Relaxed structures: TiN(001) on TiO2(101) (rutile structure)

The metal film is strained to fit the substrate, and the learned potential PET-MAD placed it. DFT then relaxed the substrate's upper half and the film's two nearest planes, with the rest of the film rigid.

The substrate's slab alone (48 O and 24 Ti atoms), relaxed in r2SCAN+rVV10:
72
Lattice="-5.4516 4.5833 0 -5.4516 -9.1667 0 0 0 28.4791" pbc="T T F"
O -4.374 -5.907 5.5
O -7.1 -5.551 5.5
O -4.374 -1.323 5.5
O -7.1 -0.968 5.5
O -1.648 -0.968 5.5
O -4.374 3.26 5.5
Ti -5.825 -6.633 6.308
Ti -8.551 -4.825 6.308
Ti -3.099 -4.825 6.308
Ti -5.825 -2.05 6.308
Ti -3.099 -0.242 6.308
Ti -5.825 2.534 6.308
O -10.203 -3.677 6.947
O -4.751 -3.677 6.947
O -7.477 -3.198 6.947
O -2.025 -3.198 6.947
O -4.751 0.906 6.947
O -2.025 1.386 6.947
O -5.959 -5.957 7.987
O -8.685 -5.501 7.987
O -5.959 -1.374 7.987
O -8.685 -0.917 7.987
O -3.234 -0.917 7.987
O -5.959 3.21 7.987
Ti -7.561 -7.032 8.649
Ti -10.287 -4.426 8.648
Ti -4.836 -4.426 8.648
Ti -7.561 -2.449 8.649
Ti -2.11 -2.449 8.649
Ti -4.836 0.157 8.648
O -6.348 -8.27 9.462
O -6.348 -3.686 9.462
O -9.074 -3.189 9.462
O -3.622 -3.189 9.462
O -6.348 0.897 9.462
O -3.622 1.395 9.462
O -7.539 -5.986 10.417
O -4.813 -5.472 10.417
O -7.539 -1.403 10.417
O -2.087 -1.403 10.417
O -4.813 -0.889 10.417
O -4.813 3.695 10.417
Ti -6.335 -4.74 11.237
Ti -9.06 -2.134 11.237
Ti -3.609 -2.134 11.237
Ti -6.335 -0.157 11.237
Ti -0.883 -0.157 11.237
Ti -3.609 2.449 11.237
O -5.208 -7.791 11.9
O -7.934 -3.667 11.9
O -2.482 -3.667 11.9
O -5.208 -3.208 11.9
O -2.482 0.917 11.9
O -5.208 1.375 11.9
O -9.143 -5.969 12.939
O -3.692 -5.969 12.939
O -6.417 -5.489 12.939
O -3.692 -1.385 12.939
O -6.417 -0.906 12.939
O -0.966 -0.906 12.939
Ti -5.341 -7.117 13.58
Ti -8.067 -4.341 13.58
Ti -2.616 -4.341 13.58
Ti -5.341 -2.533 13.58
Ti -2.616 0.242 13.58
Ti -5.341 2.05 13.58
O -6.794 -7.843 14.387
O -9.519 -3.615 14.387
O -4.068 -3.615 14.387
O -6.794 -3.26 14.387
O -4.068 0.968 14.387
O -6.794 1.324 14.387

The strained film alone (32 N and 32 Ti atoms), relaxed in r2SCAN+rVV10:
64
Lattice="-5.4516 4.5833 0 -5.4516 -9.1667 0 0 0 28.4791" pbc="T T F"
N -5.825 -7.171 16.682
N -7.188 -4.306 16.682
N -4.462 -3.161 16.682
N -1.736 -2.015 16.682
N -8.551 -1.442 16.682
N -5.825 -0.296 16.682
N -3.099 0.85 16.682
N -4.462 3.714 16.682
Ti -7.869 -6.312 16.826
Ti -5.144 -5.166 16.826
Ti -2.418 -4.02 16.826
Ti -9.232 -3.447 16.826
Ti -6.506 -2.301 16.826
Ti -3.781 -1.156 16.826
Ti -1.055 -0.01 16.826
Ti -5.144 1.709 16.826
Ti -5.825 -7.171 18.816
N -7.869 -6.312 18.787
N -5.144 -5.166 18.787
Ti -7.188 -4.307 18.816
N -2.418 -4.02 18.787
N -9.232 -3.447 18.787
Ti -4.462 -3.161 18.816
N -6.507 -2.301 18.787
Ti -1.736 -2.015 18.816
Ti -8.551 -1.442 18.816
N -3.781 -1.156 18.787
Ti -5.825 -0.296 18.816
N -1.055 -0.01 18.787
Ti -3.099 0.85 18.816
N -5.144 1.709 18.787
Ti -4.462 3.714 18.816
N -5.826 -7.171 20.894
Ti -7.87 -6.312 20.894
Ti -5.144 -5.166 20.894
N -7.188 -4.307 20.894
Ti -2.418 -4.02 20.894
Ti -9.233 -3.447 20.894
N -4.463 -3.161 20.894
Ti -6.507 -2.301 20.894
N -1.737 -2.015 20.894
N -8.551 -1.442 20.894
Ti -3.781 -1.156 20.894
N -5.826 -0.296 20.894
Ti -1.055 -0.01 20.894
N -3.1 0.85 20.894
Ti -5.144 1.709 20.894
N -4.463 3.714 20.894
Ti -5.826 -7.171 23.007
N -7.87 -6.312 23.007
N -5.144 -5.166 23.007
Ti -7.188 -4.307 23.007
N -2.418 -4.02 23.007
N -9.233 -3.447 23.007
Ti -4.463 -3.161 23.007
N -6.507 -2.301 23.007
Ti -1.737 -2.015 23.007
Ti -8.551 -1.442 23.007
N -3.781 -1.156 23.007
Ti -5.826 -0.296 23.007
N -1.055 -0.01 23.007
Ti -3.1 0.85 23.007
N -5.144 1.709 23.007
Ti -4.463 3.714 23.007
